Relaxed structures from a DFT study of Fe on Si's site at the perfect screw dislocation in Si (Fd-3m)

They can include metastable forms and reference structures, such as a clean host or a free molecule. Learned potentials proposed many of the starting structures, and made any amorphous part.

The defect in the dipole's cell (FeSi575, charge +2, net moment 2 μB), relaxed in r2SCAN:
576
Lattice="20.3435 -18.8596 1.9249 19.8426 18.8596 -1.9245 0 0 15.3992" pbc="T T T"
Si 28.892 9.813 -0.947
Si 13.274 8.98 -0.694
Si 26.661 9.063 -0.72
Si 13.273 6.62 -0.629
Si 15.496 9.777 -0.553
Si 24.409 13.007 -0.571
Si 17.762 5.879 -0.465
Si 24.443 5.924 -0.528
Si 19.981 6.681 -0.451
Si 19.97 9.04 -0.493
Si 22.193 9.842 -0.533
Si 15.49 12.136 -0.514
Si 22.185 12.203 -0.479
Si 17.71 12.935 -0.44
Si 17.791 3.522 -0.323
Si 17.681 15.292 -0.295
Si 19.896 16.104 -0.282
Si 13.568 -0.45 0.045
Si 15.733 0.365 -0.032
Si 39.042 0.377 0.029
Si 19.848 18.457 -0.028
Si 5.595 0.44 0.082
Si 28.802 0.495 0.289
Si 13.503 -2.81 0.358
Si 26.806 -2.717 0.44
Si 5.487 2.785 0.36
Si 34.527 3.465 0.406
Si 32.312 2.638 0.529
Si 11.317 -3.701 0.645
Si 7.718 3.511 0.606
Si 11.306 -6.02 0.722
Si 7.71 5.886 0.698
Si 29.123 -6.713 0.796
Si 30.022 6.663 0.861
Si 30.023 9.025 0.93
Si 9.053 -6.687 1.049
Si 9.924 6.656 1.042
Si 9.922 9.019 0.954
Si 31.32 -5.922 1.156
Si 27.781 5.967 1.193
Si 12.148 9.787 1.187
Si 25.547 9.846 1.246
Si 31.097 -3.573 1.337
Si 12.202 2.68 1.344
Si 27.784 3.634 1.278
Si 14.405 5.851 1.339
Si 25.543 12.213 1.306
Si 6.76 -2.664 1.381
Si 16.628 6.648 1.436
Si 23.327 6.703 1.408
Si 16.62 9.007 1.387
Si 23.318 9.064 1.375
Si 18.841 9.806 1.431
Si 14.363 12.924 1.396
Si 4.541 -3.487 1.507
Si 25.581 2.784 1.532
Si 14.421 3.491 1.488
Si 21.106 5.903 1.48
Si 18.831 12.165 1.479
Si 21.05 12.967 1.467
Si 33.399 -2.817 1.621
Si 10.283 -0.548 1.603
Si 18.919 2.737 1.634
Si 21.132 3.544 1.614
Si 21.02 15.323 1.614
Si 25.521 0.427 1.842
Si 33.423 -0.468 1.865
Si 16.783 -0.429 1.95
Si 23.355 -0.387 1.909
Si 35.663 0.344 1.944
Si 2.195 0.416 1.913
Si 12.402 0.356 1.88
Si 18.992 0.384 1.9
Si 6.675 -0.339 2.03
Si 19.152 -16.128 2.198
Si 21.364 -15.313 2.21
Si 21.3 -3.538 2.199
Si 16.835 -2.784 2.182
Si 23.521 -2.731 2.237
Si 21.347 -12.956 2.339
Si 19.093 -6.698 2.334
Si 21.313 -5.895 2.339
Si 14.621 -3.587 2.288
Si 28.083 -3.538 2.331
Si 35.647 2.694 2.288
Si 4.364 3.578 2.285
Si 16.883 -12.223 2.383
Si 23.564 -12.154 2.407
Si 16.878 -9.862 2.43
Si 23.563 -9.796 2.433
Si 19.1 -9.058 2.383
Si 14.631 -5.944 2.422
Si 14.66 -13.029 2.478
Si 25.776 -6.646 2.479
Si 10.152 -2.771 2.512
Si 12.415 -9.093 2.631
Si 25.782 -8.996 2.562
Si 12.415 -6.743 2.634
Si 28.003 -5.88 2.647
Si 31.173 3.469 2.574
Si 8.813 2.869 2.652
Si 31.156 5.838 2.712
Si 28.889 0.419 2.838
Si 8.709 0.564 2.931
Si 28.895 9.827 2.907
Si 7.933 -5.867 3.039
Si 11.057 5.853 3.033
Si 32.484 -6.714 3.094
Si 28.958 2.77 3.107
Si 26.666 9.066 3.149
Si 7.944 -3.497 3.158
Fe 30.066 -2.636 3.237
Si 11.059 3.486 3.179
Si 13.278 6.645 3.223
Si 26.672 6.704 3.164
Si 13.269 9.011 3.152
Si 24.446 5.926 3.328
Si 15.496 9.788 3.296
Si 22.19 9.836 3.313
Si 15.486 12.147 3.33
Si 24.405 12.998 3.267
Si 17.755 5.871 3.382
Si 19.976 6.675 3.394
Si 19.967 9.035 3.353
Si 22.183 12.196 3.367
Si 17.707 12.943 3.41
Si 34.669 -3.578 3.472
Si 3.388 -2.719 3.486
Si 15.563 2.702 3.467
Si 17.78 3.512 3.521
Si 24.469 3.568 3.455
Si 36.894 -2.783 3.562
Si 22.256 2.764 3.557
Si 17.676 15.301 3.552
Si 19.891 16.107 3.57
Si 26.805 -0.356 3.7
Si 3.241 -0.377 3.829
Si 36.868 -0.428 3.808
Si 15.604 0.358 3.825
Si 22.306 0.411 3.823
Si 39.076 0.384 3.847
Si 19.83 18.459 3.844
Si 13.379 -0.457 3.926
Si 20.112 -0.402 3.85
Si 5.406 0.438 3.9
Si 32.502 0.378 3.925
Si 22.498 -16.092 4.109
Si 17.961 -3.567 4.119
Si 20.176 -2.756 4.093
Si 18.023 -15.353 4.153
Si 24.753 -3.495 4.183
Si 13.488 -2.802 4.206
Si 5.475 2.798 4.211
Si 18.007 -12.991 4.288
Si 24.694 -12.925 4.334
Si 20.228 -12.183 4.272
Si 20.227 -9.82 4.309
Si 22.45 -9.016 4.345
Si 15.757 -6.725 4.333
Si 22.451 -6.652 4.285
Si 17.976 -5.924 4.254
Si 27.041 -2.679 4.26
Si 34.529 3.494 4.275
Si 13.543 -12.246 4.449
Si 15.759 -9.085 4.37
Si 24.68 -5.853 4.372
Si 30.456 -0.602 4.381
Si 32.307 2.7 4.431
Si 26.917 -12.137 4.5
Si 13.54 -9.891 4.509
Si 26.92 -9.778 4.505
Si 11.255 -3.525 4.459
Si 7.66 3.692 4.491
Si 29.153 -6.637 4.645
Si 11.265 -5.9 4.557
Si 7.673 6.012 4.561
Si 29.148 -9.006 4.742
Si 30.026 6.647 4.7
Si 9.929 9.048 4.796
Si 30.021 9.012 4.772
Si 9.048 -6.668 4.906
Si 31.369 -5.846 4.946
Si 9.923 6.685 4.882
Si 31.404 -3.46 5.035
Si 27.816 5.862 5.035
Si 12.144 9.837 5.031
Si 27.84 3.478 5.131
Si 25.532 9.868 5.09
Si 6.768 -2.695 5.2
Si 12.212 2.65 5.22
Si 14.405 5.838 5.182
Si 16.62 9.005 5.232
Si 23.312 9.065 5.224
Si 25.528 12.224 5.158
Si 14.371 12.934 5.25
Si 4.547 -3.503 5.344
Si 14.429 3.473 5.34
Si 21.099 5.906 5.327
Si 16.627 6.643 5.284
Si 23.318 6.705 5.255
Si 18.843 9.806 5.278
Si 18.835 12.166 5.324
Si 21.056 12.97 5.314
Si 33.621 -2.768 5.428
Si 25.602 2.772 5.375
Si 8.689 0.535 5.451
Si 18.91 2.738 5.477
Si 21.123 3.548 5.457
Si 21.031 15.329 5.459
Si 25.719 0.427 5.649
Si 6.571 -0.37 5.734
Si 23.489 -0.377 5.744
Si 33.696 -0.416 5.747
Si 18.973 0.384 5.722
Si 16.781 -0.432 5.75
Si 2.193 0.414 5.811
Si 35.855 0.386 5.799
Si 12.297 0.325 5.873
Si 19.167 -16.123 6.039
Si 21.337 -3.528 6.03
Si 16.828 -2.784 6.018
Si 21.378 -15.314 6.054
Si 14.615 -3.592 6.131
Si 23.577 -2.724 6.058
Si 35.692 2.721 6.133
Si 4.359 3.575 6.141
Si 21.359 -12.955 6.185
Si 16.889 -12.209 6.236
Si 19.106 -9.048 6.234
Si 19.102 -6.688 6.186
Si 21.325 -5.885 6.188
Si 14.668 -13.009 6.341
Si 23.578 -12.151 6.256
Si 16.884 -9.85 6.282
Si 23.574 -9.792 6.282
Si 25.803 -6.644 6.338
Si 14.631 -5.948 6.261
Si 25.801 -9.007 6.411
Si 12.407 -6.732 6.434
Si 28.07 -3.489 6.378
Si 8.821 2.759 6.357
Si 12.409 -9.09 6.451
Si 28.027 -5.855 6.519
Si 10.159 -2.881 6.505
Si 31.133 3.489 6.468
Si 31.141 5.856 6.573
Si 28.892 9.813 6.749
Si 10.264 -0.575 6.779
Si 30.396 -0.551 6.828
Si 32.475 -6.646 6.944
Si 7.915 -5.862 6.897
Si 11.04 5.854 6.869
Si 7.91 -3.497 7.037
Si 30.299 -2.865 6.985
Si 11.028 3.485 6.997
Si 26.662 6.713 6.959
Si 13.271 8.996 6.978
Si 26.659 9.066 6.967
Si 28.924 2.764 7.104
Si 13.271 6.633 7.055
Si 15.496 9.78 7.142
Si 24.406 13.007 7.128
Si 17.761 5.88 7.233
Si 24.445 5.921 7.165
Si 19.98 6.682 7.246
Si 19.969 9.042 7.206
Si 22.192 9.842 7.165
Si 15.492 12.138 7.177
Si 22.182 12.204 7.221
Si 34.717 -3.574 7.341
Si 3.407 -2.721 7.328
Si 15.579 2.709 7.324
Si 24.464 3.562 7.292
Si 17.713 12.936 7.258
Si 36.923 -2.775 7.434
Si 22.249 2.763 7.393
Si 17.791 3.523 7.374
Si 17.7 15.291 7.409
Si 19.909 16.104 7.422
Si 32.44 0.348 7.636
Si 22.301 0.406 7.619
Si 13.568 -0.451 7.742
Si 3.37 -0.377 7.687
Si 20.091 -0.402 7.671
Si 26.683 -0.369 7.706
Si 36.885 -0.426 7.713
Si 15.733 0.366 7.664
Si 39.07 0.389 7.726
Si 19.855 18.456 7.674
Si 5.594 0.44 7.78
Si 20.181 -2.755 7.92
Si 22.491 -16.091 7.969
Si 18.054 -15.328 7.998
Si 17.96 -3.561 7.955
Si 18.024 -12.975 8.136
Si 20.24 -12.174 8.118
Si 22.448 -6.658 8.135
Si 17.971 -5.919 8.1
Si 24.667 -3.5 8.066
Si 13.501 -2.81 8.055
Si 28.781 0.562 8.057
Si 5.487 2.785 8.058
Si 34.539 3.485 8.112
Si 24.693 -12.928 8.193
Si 20.232 -9.817 8.157
Si 15.756 -9.079 8.221
Si 22.452 -9.016 8.193
Si 15.75 -6.72 8.183
Si 24.67 -5.858 8.222
Si 26.888 -2.695 8.198
Si 32.323 2.669 8.249
Si 13.531 -12.226 8.303
Si 11.315 -3.701 8.343
Si 7.718 3.509 8.304
Si 26.908 -12.126 8.398
Si 13.527 -9.862 8.357
Si 26.913 -9.776 8.384
Si 11.305 -6.02 8.42
Si 7.711 5.883 8.395
Si 29.151 -6.665 8.515
Si 29.146 -9.028 8.601
Si 30.019 6.675 8.561
Si 30.023 9.033 8.629
Si 9.052 -6.687 8.746
Si 9.924 6.652 8.739
Si 9.925 9.015 8.652
Si 31.365 -5.899 8.875
Si 27.766 6.011 8.882
Si 12.159 9.757 8.881
Si 25.547 9.843 8.941
Si 31.369 -3.535 9.011
Si 12.202 2.681 9.04
Si 27.758 3.694 8.965
Si 14.403 5.856 9.028
Si 25.543 12.21 9.004
Si 6.755 -2.665 9.082
Si 16.627 6.649 9.134
Si 23.327 6.702 9.102
Si 16.616 9.009 9.086
Si 23.318 9.062 9.072
Si 18.839 9.807 9.132
Si 14.375 12.911 9.099
Si 4.535 -3.488 9.209
Si 25.574 2.795 9.229
Si 14.42 3.494 9.182
Si 21.106 5.903 9.176
Si 18.825 12.165 9.182
Si 21.046 12.966 9.17
Si 33.591 -2.797 9.27
Si 10.283 -0.549 9.302
Si 18.918 2.737 9.329
Si 21.132 3.543 9.307
Si 21.011 15.321 9.327
Si 25.504 0.435 9.534
Si 33.503 -0.453 9.566
Si 16.783 -0.427 9.645
Si 23.34 -0.379 9.606
Si 2.2 0.414 9.615
Si 12.402 0.356 9.577
Si 18.992 0.384 9.593
Si 35.718 0.364 9.642
Si 6.671 -0.341 9.73
Si 19.166 -16.117 9.896
Si 21.374 -15.305 9.909
Si 21.285 -3.537 9.887
Si 16.838 -2.783 9.87
Si 23.494 -2.724 9.922
Si 21.354 -12.948 10.038
Si 19.093 -6.696 10.032
Si 21.311 -5.893 10.035
Si 14.623 -3.586 9.982
Si 35.665 2.708 9.988
Si 4.363 3.572 9.985
Si 16.89 -12.214 10.083
Si 23.571 -12.147 10.107
Si 16.881 -9.855 10.129
Si 23.57 -9.787 10.133
Si 19.102 -9.054 10.081
Si 14.632 -5.942 10.119
Si 14.667 -13.015 10.181
Si 25.794 -6.626 10.192
Si 28.047 -3.492 10.245
Si 10.152 -2.772 10.211
Si 12.416 -9.088 10.33
Si 25.789 -8.982 10.266
Si 12.416 -6.739 10.332
Si 31.161 3.49 10.283
Si 28.028 -5.86 10.377
Si 8.811 2.865 10.351
Si 31.156 5.853 10.413
Si 28.797 0.577 10.549
Si 8.707 0.561 10.63
Si 28.894 9.83 10.608
Si 7.932 -5.867 10.737
Si 11.057 5.845 10.73
Si 32.509 -6.757 10.792
Si 28.911 2.881 10.81
Si 7.943 -3.498 10.857
Si 30.243 -2.768 10.928
Si 11.059 3.48 10.876
Si 13.28 6.632 10.923
Si 26.665 6.717 10.868
Si 13.273 8.992 10.856
Si 26.663 9.074 10.851
Si 24.442 5.932 11.028
Si 15.495 9.783 11.001
Si 22.19 9.834 11.012
Si 15.481 12.142 11.043
Si 24.406 12.993 10.968
Si 17.754 5.871 11.08
Si 19.976 6.674 11.093
Si 19.967 9.034 11.053
Si 22.182 12.194 11.067
Si 17.7 12.94 11.118
Si 34.709 -3.595 11.184
Si 3.381 -2.724 11.194
Si 15.562 2.706 11.165
Si 17.781 3.512 11.219
Si 24.461 3.576 11.153
Si 36.917 -2.788 11.275
Si 22.249 2.769 11.256
Si 17.651 15.296 11.282
Si 19.873 16.102 11.288
Si 26.76 -0.336 11.412
Si 3.238 -0.382 11.534
Si 20.103 -0.399 11.548
Si 36.882 -0.433 11.515
Si 15.606 0.36 11.523
Si 22.293 0.417 11.521
Si 13.38 -0.456 11.624
Si 5.403 0.432 11.602
Si 32.502 0.359 11.592
Si 39.084 0.382 11.553
Si 19.823 18.454 11.554
Si 22.498 -16.095 11.81
Si 17.949 -3.566 11.813
Si 20.158 -2.754 11.782
Si 30.382 -0.551 11.848
Si 18.037 -15.343 11.853
Si 24.629 -3.49 11.905
Si 13.493 -2.801 11.903
Si 5.471 2.791 11.912
Si 18.013 -12.985 11.988
Si 24.689 -12.933 12.033
Si 20.232 -12.181 11.972
Si 20.224 -9.821 12.008
Si 22.445 -9.019 12.044
Si 15.755 -6.723 12.032
Si 22.438 -6.659 11.984
Si 17.973 -5.923 11.951
Si 26.842 -2.669 12.01
Si 34.524 3.488 11.97
Si 13.544 -12.238 12.149
Si 15.76 -9.082 12.07
Si 24.657 -5.853 12.072
Si 32.303 2.682 12.115
Si 26.91 -12.152 12.199
Si 13.541 -9.885 12.21
Si 26.91 -9.799 12.204
Si 11.258 -3.524 12.157
Si 7.656 3.681 12.191
Si 11.266 -5.899 12.257
Si 7.668 5.998 12.26
Si 29.137 -9.049 12.448
Si 29.142 -6.692 12.362
Si 30.023 6.654 12.402
Si 9.926 9.013 12.5
Si 30.02 9.017 12.474
Si 9.049 -6.666 12.606
Si 9.92 6.659 12.584
Si 31.391 -6.028 12.695
Si 27.807 5.886 12.749
Si 31.397 -3.713 12.782
Si 12.149 9.772 12.756
Si 25.534 9.865 12.798
Si 6.769 -2.697 12.901
Si 12.212 2.649 12.921
Si 27.819 3.512 12.852
Si 14.405 5.837 12.888
Si 16.621 9.002 12.936
Si 23.312 9.065 12.926
Si 25.53 12.221 12.861
Si 4.549 -3.507 13.046
Si 14.43 3.472 13.042
Si 21.098 5.907 13.029
Si 16.628 6.641 12.986
Si 23.317 6.706 12.958
Si 18.844 9.803 12.98
Si 18.835 12.164 13.027
Si 14.351 12.917 12.966
Si 21.056 12.969 13.015
Si 33.572 -2.818 13.107
Si 25.585 2.788 13.08
Si 8.689 0.532 13.151
Si 18.909 2.739 13.178
Si 21.122 3.549 13.16
Si 21.031 15.327 13.164
Si 33.657 -0.459 13.426
Si 6.571 -0.373 13.435
Si 23.463 -0.371 13.448
Si 18.971 0.385 13.425
Si 25.688 0.444 13.358
Si 16.78 -0.43 13.451
Si 2.188 0.407 13.517
Si 35.822 0.356 13.492
Si 12.299 0.324 13.573
Si 19.169 -16.126 13.741
Si 21.277 -3.531 13.738
Si 16.828 -2.783 13.72
Si 21.378 -15.318 13.755
Si 14.616 -3.591 13.832
Si 23.485 -2.719 13.771
Si 35.677 2.698 13.826
Si 4.354 3.567 13.842
Si 21.355 -12.96 13.886
Si 16.886 -12.213 13.936
Si 19.1 -9.053 13.934
Si 19.091 -6.694 13.885
Si 21.309 -5.889 13.887
Si 14.665 -13.014 14.039
Si 23.573 -12.16 13.956
Si 16.879 -9.854 13.982
Si 23.564 -9.803 13.981
Si 25.779 -6.663 14.03
Si 14.632 -5.947 13.962
Si 27.985 -3.511 14.028
Si 25.788 -9.024 14.107
Si 12.407 -6.73 14.135
Si 8.821 2.755 14.059
Si 12.409 -9.088 14.153
Si 27.998 -5.879 14.21
Si 10.163 -2.882 14.204
Si 31.129 3.477 14.154
Si 31.138 5.847 14.268
Si 30.365 -0.612 14.36
Si 10.265 -0.577 14.479
Si 7.916 -5.862 14.598
Si 30.218 -2.921 14.608
Si 11.04 5.847 14.576
Si 32.481 -6.737 14.685
Si 7.914 -3.497 14.737
Si 11.028 3.479 14.7
Si 26.665 6.709 14.681
Si 28.927 2.732 14.791
Si 3.407 -2.723 15.03
Si 15.58 2.709 15.027
Si 24.461 3.568 15.002
Si 34.603 -3.591 15.08
Si 22.246 2.766 15.1
Si 36.844 -2.791 15.158
Si 32.384 0.309 15.293
Si 22.296 0.41 15.331
Si 3.371 -0.378 15.389
Si 20.087 -0.401 15.378
Si 26.669 -0.376 15.395
Si 36.847 -0.439 15.418
Si 20.165 -2.754 15.641
Si 22.486 -16.097 15.671
Si 18.041 -15.344 15.696
Si 17.95 -3.561 15.667
Si 24.605 -3.522 15.738
Si 18.015 -12.988 15.835
Si 20.232 -12.184 15.818
Si 22.43 -6.671 15.832
Si 17.968 -5.92 15.803
Si 24.686 -12.938 15.893
Si 20.222 -9.827 15.856
Si 15.754 -9.082 15.922
Si 22.442 -9.028 15.892
Si 15.747 -6.723 15.884
Si 24.648 -5.876 15.913
Si 13.528 -12.232 16.001
Si 26.899 -12.142 16.097
Si 13.525 -9.866 16.058
Si 26.899 -9.796 16.079
Si 29.132 -9.064 16.295
